Relaxed surfaces of Rh2As (Fm-3m)

Miller indices refer to the conventional cell with roughly a = 5.8 Å. A slab's termination, or an adsorbate's site, needn't be the most stable one. Unless it was free, the lattice is the bulk crystal's, which may come from another functional.

A (110) slab with H added as an adsorbate (As8HRh16), relaxed in RPBE with the first 12 atoms held:
25
Lattice="4.0815 5.7721 0 -4.0815 5.7721 0 0 0 20.4622" pbc="T T F"
As 0 0 5.927
As 0 5.772 5.927
Rh -2.041 4.33 6.003
Rh 2.041 4.33 6.003
Rh -2.041 7.214 6.003
Rh 2.041 7.214 6.003
Rh 0 1.438 7.973
As -2.041 2.886 7.967
As 2.041 2.886 7.967
Rh 0 4.334 7.973
Rh 0 7.21 7.973
Rh 0 10.106 7.973
Rh -2.038 4.325 9.997
Rh 2.035 4.325 9.997
As -0.001 5.773 10.004
As 4.08 5.773 9.987
Rh -2.037 7.22 9.998
Rh 2.035 7.22 9.998
Rh -0.002 1.45 11.984
Rh -0.003 4.29 11.964
Rh -0.003 7.257 11.963
Rh -0.002 10.097 11.985
As 2.038 2.888 12.06
As 2.039 8.658 12.06
H -0.001 0.002 12.934
